Relaxed structures from a DFT study of S at the coincidence interface of Ru(0001) with Ti-terminated TiN(111)

They can include metastable forms and reference structures, such as a clean host or a free molecule. Learned potentials proposed many of the starting structures, and made any amorphous part.

A periodic cell (N39Ru95STi52), relaxed in r2SCAN with the first 42 atoms held:
187
Lattice="10.8172 0 0 -5.4086 9.368 0 5.4086 -3.1227 22.3658" pbc="T T T"
N 11.245 -1.65 18.346
N 12.058 1.209 18.323
N 4.123 1.935 18.346
N 9.988 3.342 18.346
N 8.332 -2.351 18.398
N 14.12 -0.964 18.357
N 6.186 -0.238 18.398
N 9.146 0.509 18.357
N 7.038 2.648 18.37
N 2.091 4.081 18.357
N 4.997 4.837 18.37
N 7.913 5.509 18.37
N 0.021 6.216 18.398
Ti 4.906 -1.505 19.528
Ti 7.875 -0.608 19.528
Ti 10.822 0.037 19.503
Ti 2.873 0.724 19.503
Ti 5.772 1.468 19.542
Ti 11.661 2.865 19.503
Ti 6.649 4.332 19.535
Ti 9.567 5.004 19.542
Ti 1.758 5.74 19.528
Ti 4.608 6.523 19.542
Ti 12.869 -2.195 19.551
Ti 8.705 2.208 19.551
Ti 3.782 3.613 19.551
Ru 5.323 3.512 21.736
Ru 8.022 3.593 21.736
Ru 6.603 5.89 21.736
Ru 10.685 -1.152 21.754
Ru 13.416 -1.059 21.762
Ru 3.972 1.2 21.754
Ru 6.758 1.179 21.762
Ru 9.415 1.167 21.762
Ru 12.058 1.209 21.77
Ru 2.526 3.518 21.762
Ru 10.7 3.578 21.754
Ru 3.865 5.813 21.762
Ru 9.325 6.002 21.762
Ru 8.022 -1.197 21.864
Ru 5.342 -1.083 21.864
Ru 1.175 5.907 21.864
Ru 5.268 0.407 1.531
Ru 7.965 0.439 1.528
Ru 6.63 2.768 1.52
Ru -0.093 5.11 1.532
Ru 2.603 5.135 1.532
Ru 5.291 5.128 1.523
Ru 8.002 5.108 1.522
Ru -1.468 7.429 1.534
Ru 1.231 7.457 1.507
Ru 3.927 7.485 1.534
Ru 2.58 0.402 1.584
Ru 10.674 0.448 1.585
Ru 1.259 2.785 1.585
Ru 3.942 2.765 1.55
Ru 9.35 2.784 1.559
Ru 6.629 7.455 1.553
Ru 6.625 -0.355 3.646
Ru 5.285 1.985 3.642
Ru 7.977 1.997 3.643
Ru -1.479 4.347 3.648
Ru 3.937 4.343 3.644
Ru -2.836 6.669 3.649
Ru -0.123 6.676 3.645
Ru 2.576 6.689 3.648
Ru 1.211 -0.358 3.672
Ru 3.932 -0.369 3.652
Ru 9.314 -0.342 3.657
Ru -0.133 2.007 3.665
Ru 2.59 1.99 3.67
Ru 6.635 4.339 3.652
Ru 1.237 4.358 3.662
Ru 5.271 6.679 3.653
Ru 2.56 0.423 5.792
Ru 5.268 0.43 5.809
Ru 7.966 0.439 5.813
Ru 10.667 0.448 5.798
Ru 1.229 2.797 5.773
Ru 3.94 2.778 5.801
Ru 6.628 2.786 5.809
Ru 9.317 2.794 5.813
Ru -0.145 5.127 5.82
Ru 2.581 5.126 5.814
Ru 5.279 5.117 5.823
Ru 7.982 5.117 5.84
Ru -1.501 7.452 5.82
Ru 1.211 7.457 5.819
Ru 3.915 7.475 5.822
Ru 6.613 7.45 5.822
Ru 10.694 2.045 7.838
Ru 3.884 -0.349 7.911
Ru 6.594 -0.349 7.921
Ru 9.308 -0.303 7.942
Ru 11.975 -0.336 7.897
Ru 2.584 1.992 7.871
Ru 5.284 1.99 7.903
Ru 7.976 2.013 7.9
Ru 3.932 4.325 7.919
Ru 1.226 4.358 7.911
Ru -0.156 6.691 7.943
Ru 2.571 6.692 7.933
Ru 5.251 6.676 7.935
Ru 7.944 6.694 7.939
Ru 6.625 4.343 7.967
Ru 9.314 4.313 7.975
Ru 2.469 0.429 9.974
Ru 7.875 0.433 10.037
Ru 1.405 2.837 10.002
Ru 2.589 5.164 10.049
Ru 5.211 0.381 10.05
Ru 10.5 0.721 10.056
Ru 3.986 2.676 10.053
Ru 6.632 2.765 10.068
Ru 5.245 5.082 10.097
Ru -0.042 5.222 10.092
Ru 7.892 5.218 10.137
Ru -1.536 7.493 10.083
Ru 1.233 7.492 10.057
Ru 3.861 7.55 10.073
Ru 6.518 7.497 10.077
S 9.867 3.107 10.413
Ti 8.72 2.118 12.248
Ti 5.032 -1.437 12.321
Ti 7.922 -0.746 12.323
Ti 10.874 -0.111 12.283
Ti 3.004 0.778 12.301
Ti 5.863 1.48 12.278
Ti 3.746 3.66 12.288
Ti 6.657 4.335 12.301
Ti 9.519 5.066 12.31
Ti 1.648 5.794 12.334
Ti 4.608 6.456 12.28
Ti 7.535 7.197 12.302
Ti 0.773 2.886 12.365
N 12.539 -0.472 13.447
N 10.393 1.64 13.449
N 2.488 2.432 13.445
N 9.586 -1.21 13.474
N 4.609 0.25 13.477
N 7.486 0.944 13.471
N 5.398 3.144 13.459
N 8.318 3.817 13.452
N 0.399 4.568 13.479
N 3.321 5.316 13.483
N 6.269 6.013 13.465
N -1.63 6.722 13.49
N 1.259 7.456 13.503
Ti 11.249 -1.679 14.675
Ti 3.347 -0.959 14.666
Ti 6.246 -0.235 14.674
Ti 9.162 0.491 14.652
Ti 12.074 1.194 14.651
Ti 4.16 1.938 14.666
Ti 7.07 2.636 14.66
Ti 9.975 3.359 14.686
Ti 2.084 4.095 14.673
Ti 4.991 4.828 14.676
Ti 7.916 5.52 14.683
Ti 0.017 6.243 14.685
Ti 2.92 6.982 14.68
N 12.91 -2.162 15.913
N 4.999 -1.437 15.933
N 7.904 -0.712 15.932
N 10.82 0.003 15.901
N 2.915 0.728 15.9
N 5.818 1.451 15.918
N 8.726 2.159 15.906
N 11.646 2.885 15.901
N 3.744 3.619 15.911
N 6.656 4.327 15.914
N 9.571 5.039 15.923
N 1.669 5.775 15.936
N 4.585 6.499 15.923
Ti 6.652 -1.915 17.199
Ti 9.566 -1.188 17.165
Ti 12.489 -0.473 17.153
Ti 4.568 0.246 17.167
Ti 7.474 0.97 17.16
Ti 10.394 1.676 17.153
Ti 2.486 2.419 17.154
Ti 5.392 3.138 17.154
Ti 8.316 3.831 17.158
Ti 0.416 4.566 17.17
Ti 3.333 5.302 17.161
Ti 6.251 6.022 17.158
Ti 9.153 6.719 17.161

A periodic cell (N39Ru95STi52), relaxed in r2SCAN with the first 42 atoms held:
187
Lattice="10.8172 0 0 -5.4086 9.368 0 5.4086 -3.1227 22.3658" pbc="T T T"
N 11.245 -1.65 18.346
N 12.058 1.209 18.323
N 4.123 1.935 18.346
N 9.988 3.342 18.346
N 8.332 -2.351 18.398
N 14.12 -0.964 18.357
N 6.186 -0.238 18.398
N 9.146 0.509 18.357
N 7.038 2.648 18.37
N 2.091 4.081 18.357
N 4.997 4.837 18.37
N 7.913 5.509 18.37
N 0.021 6.216 18.398
Ti 4.906 -1.505 19.528
Ti 7.875 -0.608 19.528
Ti 10.822 0.037 19.503
Ti 2.873 0.724 19.503
Ti 5.772 1.468 19.542
Ti 11.661 2.865 19.503
Ti 6.649 4.332 19.535
Ti 9.567 5.004 19.542
Ti 1.758 5.74 19.528
Ti 4.608 6.523 19.542
Ti 12.869 -2.195 19.551
Ti 8.705 2.208 19.551
Ti 3.782 3.613 19.551
Ru 5.323 3.512 21.736
Ru 8.022 3.593 21.736
Ru 6.603 5.89 21.736
Ru 10.685 -1.152 21.754
Ru 13.416 -1.059 21.762
Ru 3.972 1.2 21.754
Ru 6.758 1.179 21.762
Ru 9.415 1.167 21.762
Ru 12.058 1.209 21.77
Ru 2.526 3.518 21.762
Ru 10.7 3.578 21.754
Ru 3.865 5.813 21.762
Ru 9.325 6.002 21.762
Ru 8.022 -1.197 21.864
Ru 5.342 -1.083 21.864
Ru 1.175 5.907 21.864
Ru 5.287 0.403 1.535
Ru 7.982 0.432 1.532
Ru 6.646 2.762 1.522
Ru -0.075 5.105 1.53
Ru 2.621 5.13 1.528
Ru 5.306 5.122 1.52
Ru 8.018 5.103 1.52
Ru -1.45 7.427 1.533
Ru 1.247 7.453 1.504
Ru 3.944 7.48 1.544
Ru 2.597 0.397 1.585
Ru 10.691 0.443 1.586
Ru 1.273 2.78 1.586
Ru 3.959 2.761 1.551
Ru 9.365 2.78 1.551
Ru 6.645 7.452 1.55
Ru 5.316 1.975 3.65
Ru 8.006 1.987 3.644
Ru -1.446 4.338 3.642
Ru 6.664 4.324 3.639
Ru -2.804 6.664 3.641
Ru -0.092 6.669 3.646
Ru 2.604 6.676 3.643
Ru 5.299 6.668 3.645
Ru 1.242 -0.362 3.679
Ru 3.968 -0.375 3.658
Ru 6.66 -0.361 3.659
Ru 9.345 -0.351 3.655
Ru -0.101 1.999 3.673
Ru 2.62 1.982 3.673
Ru 1.268 4.343 3.652
Ru 3.965 4.33 3.654
Ru 2.614 0.406 5.791
Ru 5.33 0.416 5.827
Ru 8.027 0.427 5.826
Ru 10.711 0.429 5.805
Ru 1.269 2.777 5.792
Ru 3.986 2.763 5.818
Ru 6.678 2.769 5.817
Ru 9.364 2.787 5.807
Ru -0.093 5.115 5.814
Ru 2.623 5.116 5.817
Ru 5.322 5.094 5.81
Ru 8.014 5.114 5.814
Ru -1.452 7.439 5.816
Ru 3.955 7.45 5.823
Ru 6.657 7.436 5.803
Ru 1.26 7.454 5.813
Ru 3.974 -0.374 7.913
Ru 12.055 -0.367 7.877
Ru 2.639 1.957 7.874
Ru 5.354 1.971 7.932
Ru 8.049 1.999 7.928
Ru 10.737 2.034 7.879
Ru 1.278 4.335 7.899
Ru 3.981 4.303 7.939
Ru 6.686 4.319 7.948
Ru 9.365 4.359 7.926
Ru 2.634 6.649 7.926
Ru 5.282 6.615 7.888
Ru -0.1 6.665 7.927
Ru 7.987 6.681 7.93
Ru 6.699 -0.369 7.962
Ru 9.377 -0.38 7.952
Ru 2.587 0.36 9.96
Ru 10.832 0.612 10.005
Ru 1.385 2.814 9.964
Ru 5.335 0.344 10.081
Ru 8.021 0.464 10.12
Ru 3.998 2.641 10.062
Ru 6.74 2.782 10.096
Ru 9.444 2.861 10.066
Ru 5.316 4.993 10.092
Ru -0.006 5.128 10.059
Ru 2.637 5.064 10.08
Ru 7.982 5.162 10.092
Ru 1.205 7.428 10.082
Ru -1.432 7.45 10.06
Ru 6.463 7.48 10.082
S 9.562 -1.341 10.361
Ti 4.546 6.465 12.223
Ti 5.008 -1.417 12.338
Ti 7.869 -0.742 12.335
Ti 2.965 0.804 12.303
Ti 5.832 1.49 12.289
Ti 8.679 2.161 12.306
Ti 0.705 2.921 12.295
Ti 3.715 3.662 12.283
Ti 6.633 4.342 12.302
Ti 9.509 5.053 12.274
Ti 1.618 5.799 12.339
Ti 7.515 7.197 12.274
Ti 10.814 -0.064 12.358
N 12.502 -0.468 13.434
N 2.449 2.45 13.435
N 6.23 6.024 13.438
N 9.546 -1.214 13.489
N 4.574 0.267 13.475
N 7.452 0.944 13.493
N 10.362 1.655 13.454
N 5.374 3.159 13.46
N 8.292 3.835 13.464
N 0.379 4.581 13.479
N 3.299 5.319 13.48
N -1.657 6.731 13.48
N 1.225 7.456 13.52
Ti 12.051 1.212 14.645
Ti 11.225 -1.682 14.671
Ti 3.313 -0.949 14.662
Ti 6.21 -0.232 14.688
Ti 9.13 0.489 14.678
Ti 4.139 1.945 14.671
Ti 7.037 2.648 14.682
Ti 9.964 3.362 14.672
Ti 2.062 4.097 14.663
Ti 4.972 4.837 14.665
Ti 7.905 5.527 14.67
Ti -0.016 6.247 14.682
Ti 2.899 6.985 14.681
N 12.893 -2.158 15.907
N 4.978 -1.437 15.936
N 7.886 -0.712 15.936
N 10.808 0.006 15.901
N 2.9 0.733 15.898
N 5.799 1.456 15.924
N 8.713 2.164 15.913
N 11.634 2.892 15.9
N 3.729 3.626 15.909
N 6.64 4.336 15.914
N 9.555 5.044 15.922
N 1.654 5.776 15.934
N 4.571 6.501 15.919
Ti 6.648 -1.914 17.201
Ti 9.561 -1.188 17.168
Ti 12.481 -0.47 17.152
Ti 4.559 0.248 17.168
Ti 7.465 0.971 17.164
Ti 10.389 1.68 17.154
Ti 2.479 2.418 17.152
Ti 5.382 3.14 17.157
Ti 8.312 3.833 17.155
Ti 0.411 4.569 17.168
Ti 3.328 5.301 17.161
Ti 6.246 6.022 17.153
Ti 9.145 6.725 17.161

A periodic cell (N39Ru95STi52), relaxed in r2SCAN with the first 42 atoms held:
187
Lattice="10.8172 0 0 -5.4086 9.368 0 5.4086 -3.1227 22.3658" pbc="T T T"
N 11.245 -1.65 18.346
N 12.058 1.209 18.323
N 4.123 1.935 18.346
N 9.988 3.342 18.346
N 8.332 -2.351 18.398
N 14.12 -0.964 18.357
N 6.186 -0.238 18.398
N 9.146 0.509 18.357
N 7.038 2.648 18.37
N 2.091 4.081 18.357
N 4.997 4.837 18.37
N 7.913 5.509 18.37
N 0.021 6.216 18.398
Ti 4.906 -1.505 19.528
Ti 7.875 -0.608 19.528
Ti 10.822 0.037 19.503
Ti 2.873 0.724 19.503
Ti 5.772 1.468 19.542
Ti 11.661 2.865 19.503
Ti 6.649 4.332 19.535
Ti 9.567 5.004 19.542
Ti 1.758 5.74 19.528
Ti 4.608 6.523 19.542
Ti 12.869 -2.195 19.551
Ti 8.705 2.208 19.551
Ti 3.782 3.613 19.551
Ru 5.323 3.512 21.736
Ru 8.022 3.593 21.736
Ru 6.603 5.89 21.736
Ru 10.685 -1.152 21.754
Ru 13.416 -1.059 21.762
Ru 3.972 1.2 21.754
Ru 6.758 1.179 21.762
Ru 9.415 1.167 21.762
Ru 12.058 1.209 21.77
Ru 2.526 3.518 21.762
Ru 10.7 3.578 21.754
Ru 3.865 5.813 21.762
Ru 9.325 6.002 21.762
Ru 8.022 -1.197 21.864
Ru 5.342 -1.083 21.864
Ru 1.175 5.907 21.864
Ru 5.267 0.407 1.527
Ru 7.965 0.438 1.529
Ru 3.942 2.764 1.546
Ru 6.629 2.769 1.53
Ru 9.35 2.784 1.548
Ru -0.094 5.11 1.533
Ru 2.603 5.133 1.532
Ru 5.288 5.128 1.519
Ru 8.002 5.108 1.52
Ru -1.468 7.429 1.534
Ru 1.231 7.458 1.506
Ru 3.924 7.484 1.534
Ru 6.627 7.455 1.549
Ru 2.578 0.401 1.583
Ru 10.673 0.447 1.583
Ru 1.256 2.785 1.586
Ru 5.284 1.982 3.64
Ru 7.977 1.997 3.638
Ru 6.627 4.336 3.637
Ru -2.835 6.671 3.641
Ru -0.122 6.676 3.65
Ru 2.572 6.684 3.648
Ru 5.264 6.679 3.645
Ru 1.21 -0.358 3.668
Ru 3.933 -0.371 3.651
Ru 6.624 -0.353 3.655
Ru 9.312 -0.347 3.65
Ru -0.133 2.006 3.669
Ru 2.585 1.99 3.668
Ru -1.476 4.346 3.655
Ru 3.934 4.34 3.653
Ru 1.236 4.353 3.656
Ru 2.564 0.418 5.786
Ru 5.27 0.426 5.808
Ru 10.66 0.44 5.791
Ru 7.966 0.451 5.819
Ru 1.221 2.783 5.79
Ru 3.938 2.771 5.804
Ru 6.62 2.783 5.818
Ru 9.322 2.796 5.805
Ru -0.141 5.124 5.818
Ru 2.579 5.12 5.821
Ru 5.274 5.115 5.82
Ru 7.964 5.12 5.809
Ru -1.501 7.446 5.816
Ru 6.605 7.443 5.808
Ru 1.213 7.466 5.823
Ru 3.907 7.463 5.823
Ru 3.887 -0.368 7.903
Ru 11.988 -0.357 7.875
Ru 9.294 -0.331 7.924
Ru 2.579 1.972 7.859
Ru 5.281 1.984 7.898
Ru 7.972 2.039 7.895
Ru 10.686 2.027 7.883
Ru 1.223 4.34 7.911
Ru 3.932 4.311 7.935
Ru 6.601 4.325 7.929
Ru 9.312 4.365 7.933
Ru -0.15 6.689 7.936
Ru 2.559 6.67 7.939
Ru 5.242 6.678 7.924
Ru 7.939 6.676 7.932
Ru 6.606 -0.321 7.953
Ru 2.497 0.387 9.963
Ru 10.637 0.501 9.974
Ru 3.941 2.67 10.048
Ru 1.329 2.752 9.964
Ru 5.181 0.316 10.072
Ru 7.922 0.497 10.108
Ru 9.518 2.888 10.097
Ru 2.564 5.083 10.079
Ru 5.2 5.145 10.092
Ru 7.94 5.143 10.106
Ru -0.076 5.173 10.065
Ru -1.534 7.454 10.074
Ru 1.218 7.492 10.058
Ru 3.854 7.496 10.078
Ru 6.51 7.488 10.068
S 7.217 2.763 10.475
Ti 5.859 1.471 12.247
Ti 5.033 -1.438 12.325
Ti 7.917 -0.751 12.333
Ti 10.86 -0.105 12.305
Ti 3.012 0.79 12.297
Ti 0.755 2.919 12.313
Ti 3.739 3.659 12.286
Ti 6.642 4.355 12.305
Ti 9.538 5.051 12.296
Ti 1.649 5.8 12.329
Ti 4.605 6.459 12.296
Ti 7.54 7.195 12.29
Ti 8.759 2.109 12.364
N 12.542 -0.472 13.439
N 2.483 2.439 13.434
N 5.408 3.141 13.437
N 9.582 -1.215 13.485
N 4.613 0.254 13.469
N 7.482 0.945 13.492
N 10.415 1.638 13.456
N 8.314 3.82 13.465
N 0.407 4.578 13.479
N 3.321 5.32 13.488
N 6.275 6.014 13.464
N -1.63 6.726 13.487
N 1.258 7.459 13.511
Ti 12.077 1.205 14.636
Ti 11.255 -1.684 14.673
Ti 3.346 -0.955 14.662
Ti 6.241 -0.231 14.673
Ti 9.166 0.47 14.681
Ti 4.168 1.939 14.658
Ti 7.059 2.638 14.683
Ti 9.991 3.362 14.686
Ti 2.085 4.093 14.666
Ti 4.995 4.824 14.672
Ti 7.927 5.52 14.676
Ti 0.015 6.245 14.682
Ti 2.921 6.981 14.688
N 12.914 -2.16 15.911
N 4.996 -1.437 15.934
N 7.901 -0.714 15.938
N 10.827 0.001 15.903
N 2.92 0.731 15.896
N 5.815 1.451 15.919
N 8.729 2.161 15.915
N 11.65 2.886 15.901
N 3.745 3.619 15.907
N 6.656 4.329 15.915
N 9.573 5.04 15.924
N 1.669 5.774 15.936
N 4.587 6.496 15.924
Ti 6.652 -1.914 17.198
Ti 9.567 -1.189 17.172
Ti 12.489 -0.471 17.151
Ti 4.568 0.246 17.165
Ti 7.474 0.97 17.163
Ti 10.396 1.679 17.154
Ti 2.487 2.417 17.151
Ti 5.388 3.138 17.156
Ti 8.318 3.831 17.159
Ti 0.416 4.568 17.169
Ti 3.332 5.3 17.162
Ti 6.253 6.02 17.155
Ti 9.153 6.721 17.163

A periodic cell (N39Ru95STi52), relaxed in r2SCAN with the first 42 atoms held:
187
Lattice="10.8172 0 0 -5.4086 9.368 0 5.4086 -3.1227 22.3658" pbc="T T T"
N 11.245 -1.65 18.346
N 12.058 1.209 18.323
N 4.123 1.935 18.346
N 9.988 3.342 18.346
N 8.332 -2.351 18.398
N 14.12 -0.964 18.357
N 6.186 -0.238 18.398
N 9.146 0.509 18.357
N 7.038 2.648 18.37
N 2.091 4.081 18.357
N 4.997 4.837 18.37
N 7.913 5.509 18.37
N 0.021 6.216 18.398
Ti 4.906 -1.505 19.528
Ti 7.875 -0.608 19.528
Ti 10.822 0.037 19.503
Ti 2.873 0.724 19.503
Ti 5.772 1.468 19.542
Ti 11.661 2.865 19.503
Ti 6.649 4.332 19.535
Ti 9.567 5.004 19.542
Ti 1.758 5.74 19.528
Ti 4.608 6.523 19.542
Ti 12.869 -2.195 19.551
Ti 8.705 2.208 19.551
Ti 3.782 3.613 19.551
Ru 5.323 3.512 21.736
Ru 8.022 3.593 21.736
Ru 6.603 5.89 21.736
Ru 10.685 -1.152 21.754
Ru 13.416 -1.059 21.762
Ru 3.972 1.2 21.754
Ru 6.758 1.179 21.762
Ru 9.415 1.167 21.762
Ru 12.058 1.209 21.77
Ru 2.526 3.518 21.762
Ru 10.7 3.578 21.754
Ru 3.865 5.813 21.762
Ru 9.325 6.002 21.762
Ru 8.022 -1.197 21.864
Ru 5.342 -1.083 21.864
Ru 1.175 5.907 21.864
Ru 5.27 0.389 1.533
Ru 7.97 0.42 1.544
Ru 6.632 2.747 1.521
Ru 9.351 2.764 1.548
Ru -0.09 5.091 1.534
Ru 2.607 5.115 1.535
Ru 5.292 5.107 1.523
Ru 8.003 5.089 1.524
Ru -1.467 7.411 1.53
Ru 1.233 7.438 1.503
Ru 6.63 7.437 1.549
Ru 3.929 7.464 1.532
Ru 2.583 0.385 1.587
Ru 10.677 0.428 1.587
Ru 3.948 2.744 1.552
Ru 1.26 2.763 1.589
Ru 6.63 -0.391 3.646
Ru 9.319 -0.383 3.649
Ru 7.981 1.967 3.647
Ru -1.471 4.311 3.647
Ru 6.634 4.298 3.644
Ru -2.831 6.635 3.643
Ru -0.119 6.639 3.646
Ru 5.275 6.639 3.647
Ru 1.219 -0.392 3.671
Ru 3.937 -0.403 3.656
Ru 5.292 1.948 3.658
Ru -0.13 1.972 3.678
Ru 2.594 1.953 3.677
Ru 1.242 4.316 3.659
Ru 3.939 4.303 3.652
Ru 2.576 6.647 3.655
Ru 2.574 0.37 5.802
Ru 5.279 0.382 5.821
Ru 7.97 0.386 5.817
Ru 10.673 0.387 5.787
Ru 1.23 2.723 5.796
Ru 3.951 2.716 5.819
Ru 6.64 2.724 5.825
Ru 9.325 2.743 5.807
Ru -0.133 5.069 5.817
Ru 2.585 5.063 5.825
Ru 5.285 5.055 5.824
Ru 7.969 5.069 5.821
Ru -1.495 7.398 5.816
Ru 1.217 7.411 5.809
Ru 3.922 7.396 5.808
Ru 6.615 7.401 5.816
Ru 3.909 -0.426 7.914
Ru 6.645 -0.425 7.918
Ru 9.297 -0.438 7.863
Ru 11.994 -0.408 7.9
Ru 2.599 1.911 7.892
Ru 10.684 1.955 7.885
Ru 3.937 4.245 7.938
Ru 1.23 4.257 7.91
Ru 9.323 4.306 7.925
Ru -0.151 6.62 7.919
Ru 2.561 6.599 7.944
Ru 5.259 6.6 7.928
Ru 7.938 6.628 7.935
Ru 5.308 1.907 7.953
Ru 8.005 1.918 7.956
Ru 6.627 4.265 7.963
Ru 2.541 0.308 9.991
Ru 10.54 0.421 9.997
Ru 1.266 2.659 9.974
Ru -0.045 5.12 10.048
Ru 1.184 7.356 10.043
Ru 5.226 0.284 10.096
Ru 3.966 2.603 10.085
Ru 6.657 2.699 10.146
Ru 9.494 2.895 10.096
Ru 2.561 4.981 10.073
Ru 5.249 5.044 10.096
Ru 7.952 5.106 10.096
Ru 3.847 7.347 10.081
Ru -1.501 7.378 10.064
Ru 6.492 7.445 10.08
S 8.187 0.856 10.253
Ti 7.924 -0.686 12.191
Ti 5.034 -1.384 12.328
Ti 10.888 -0.057 12.324
Ti 2.99 0.837 12.312
Ti 5.788 1.533 12.317
Ti 8.704 2.2 12.329
Ti 0.752 2.97 12.315
Ti 3.739 3.682 12.299
Ti 6.655 4.366 12.303
Ti 9.531 5.089 12.283
Ti 1.664 5.838 12.313
Ti 4.609 6.486 12.293
Ti 7.543 7.227 12.29
N 9.579 -1.174 13.448
N 7.464 0.973 13.448
N 10.395 1.679 13.438
N 6.679 -1.865 13.471
N 12.546 -0.445 13.456
N 4.589 0.279 13.496
N 2.47 2.477 13.451
N 5.391 3.183 13.478
N 8.31 3.861 13.474
N 0.403 4.622 13.475
N 3.326 5.352 13.482
N 6.278 6.039 13.469
N -1.629 6.758 13.489
Ti 12.065 1.236 14.647
Ti 11.252 -1.656 14.675
Ti 3.34 -0.932 14.667
Ti 6.247 -0.213 14.669
Ti 9.146 0.502 14.651
Ti 4.151 1.964 14.685
Ti 7.054 2.668 14.685
Ti 9.982 3.386 14.675
Ti 2.077 4.131 14.668
Ti 4.994 4.85 14.682
Ti 7.926 5.547 14.677
Ti 0.01 6.269 14.677
Ti 2.919 7.021 14.66
N 12.907 -2.144 15.914
N 4.999 -1.421 15.932
N 7.902 -0.693 15.922
N 10.816 0.021 15.895
N 2.909 0.746 15.905
N 5.814 1.465 15.921
N 8.727 2.174 15.907
N 11.645 2.906 15.901
N 3.738 3.641 15.915
N 6.654 4.347 15.919
N 9.575 5.061 15.922
N 1.669 5.798 15.929
N 4.58 6.519 15.919
Ti 6.655 -1.907 17.189
Ti 9.565 -1.18 17.162
Ti 12.487 -0.464 17.154
Ti 4.568 0.253 17.168
Ti 7.473 0.977 17.159
Ti 10.391 1.683 17.152
Ti 2.483 2.426 17.155
Ti 5.388 3.146 17.16
Ti 8.318 3.84 17.154
Ti 0.416 4.575 17.168
Ti 3.331 5.311 17.163
Ti 6.251 6.028 17.157
Ti 9.154 6.729 17.164
